Relaxed structures: In0.375Ga0.625As/In0.125Al0.3125Ga0.5625As0.5625Sb0.4375 on In0.25Ga0.75As(001)

Each layer is strained to the substrate's lattice, and an alloy is one quasirandom cell.

Bulk In0.125Al0.3125Ga0.5625As0.5625Sb0.4375, strained in its (001) plane (5 Al, 9 As, 9 Ga, 2 In and 7 Sb atoms), relaxed in r2SCAN+rVV10:
32
Lattice="8.1459 0 0 0 8.1459 0 0 0 12.1025" pbc="T T T"
Al 4.103 0.032 0.566
Ga 8.133 0.149 0.689
Al 4.197 4.033 0.683
Ga 8.031 3.949 0.794
Sb 2.056 0.069 2.218
Sb 2.054 4.012 2.247
Sb 6.102 0.051 2.254
As 6.083 3.982 2.261
Ga 6.132 5.993 3.64
Ga 6.11 2.11 3.85
Al 2.001 6.128 3.757
Ga 2.029 2.026 3.951
As 4.115 1.998 5.251
As 8.094 2.069 5.338
Sb 4.115 6.164 5.258
Sb 8.091 6.071 5.354
Ga 4.205 0.122 6.779
Ga 8.014 0.1 6.804
In 4.084 3.972 6.906
Ga 8.108 3.966 6.913
Sb 2.049 0.117 8.247
As 6.094 0.057 8.345
As 1.938 3.918 8.35
As 6.184 4.042 8.438
Al 6.054 6.134 9.736
Ga 6.126 2.034 9.846
In 2.114 6.022 9.831
Al 2.019 2.109 9.949
As 4.106 2.071 11.279
As 8.112 2.071 11.315
As 4.219 6.075 11.369
Sb 8.044 6.104 11.421

A superlattice of the two layers (8 Al, 36 As, 29 Ga, 11 In and 12 Sb atoms), relaxed in r2SCAN:
96
Lattice="8.1459 0 0 0 8.1459 0 0 0 35.7661" pbc="T T T"
Ga 4.099 0.037 0.685
In 8.124 0.056 0.712
Ga 0.001 4.042 0.681
Ga 4.072 4.048 0.701
As 2.034 4.132 2.074
As 6.111 4.129 2.077
As 2.15 8.07 2.159
As 5.996 8.079 2.206
In 2.08 2.058 3.647
Ga 2.07 6.071 3.583
Ga 6.077 6.062 3.593
In 6.065 2.075 3.67
As 0.003 6.103 4.943
As 4.071 5.996 5.061
As 0.006 2.025 5.169
As 4.066 2.136 5.296
In 0.002 4.124 6.658
Ga 4.07 4.121 6.669
In 0 8.079 6.665
In 4.072 8.083 6.664
As 2.139 4.098 8.164
As 6.006 4.099 8.164
As 2.038 8.134 8.278
As 6.107 8.134 8.278
Ga 2.073 2.077 9.597
Ga 6.073 2.075 9.6
Ga 2.072 6.082 9.597
Ga 6.073 6.084 9.601
As 0.002 2.149 10.946
As 0.002 6.008 10.9
As 4.069 6.113 11.017
As 4.07 2.036 11.07
Ga 0.001 4.112 12.411
Ga 4.073 4.111 12.426
In 0.013 8.122 12.407
Ga 4.064 8.108 12.451
As 2.035 4.168 13.806
As 6.112 4.171 13.802
As 2.122 8.05 13.935
As 6.027 8.044 13.894
In 6.087 2.06 15.316
Ga 6.102 6.081 15.346
In 2.061 2.082 15.357
Ga 2.046 6.06 15.368
As 4.087 6.055 16.801
As 8.135 6.075 16.77
As 8.129 2.066 16.896
As 4.093 2.067 16.959
Al 4.077 8.111 18.18
Ga 8.142 8.126 18.157
Al 4.159 4.089 18.313
Ga 8.076 4.084 18.286
Sb 2.013 0.017 19.78
As 6.123 4.042 19.777
Sb 2.026 4.057 19.845
Sb 6.134 8.127 19.776
Ga 6.144 5.985 21.231
Ga 6.141 2.105 21.315
Al 1.994 6.135 21.376
Ga 1.999 2.013 21.469
As 4.126 1.996 22.731
Sb 4.124 6.166 22.829
As 8.083 2.065 22.871
Sb 8.085 6.07 22.946
Ga 4.209 0.144 24.305
Ga 8.007 0.112 24.353
In 4.087 3.948 24.435
Ga 8.105 3.951 24.464
Sb 2.051 0.122 25.777
As 6.091 0.061 25.88
As 1.941 3.909 25.889
As 6.181 4.035 25.98
Al 6.059 6.138 27.268
Ga 6.128 2.027 27.375
In 2.107 6.023 27.366
Al 2.013 2.102 27.483
As 4.109 2.065 28.784
As 8.106 2.063 28.849
As 4.222 6.083 28.89
Sb 8.038 6.117 28.976
Al 4.106 0.045 30.182
Al 4.21 4.024 30.271
Ga 8.13 0.166 30.361
Ga 8.014 3.939 30.427
Sb 2.078 3.995 31.81
Sb 2.086 0.104 31.856
Sb 6.071 0.084 31.906
As 6.053 3.958 31.888
Ga 6.082 5.992 33.222
Al 2.043 6.105 33.295
Ga 6.064 2.121 33.55
Ga 2.085 2.076 33.585
Sb 8.11 6.033 34.807
As 8.14 2.141 34.916
Sb 4.09 6.101 34.878
As 4.083 2.059 35.046
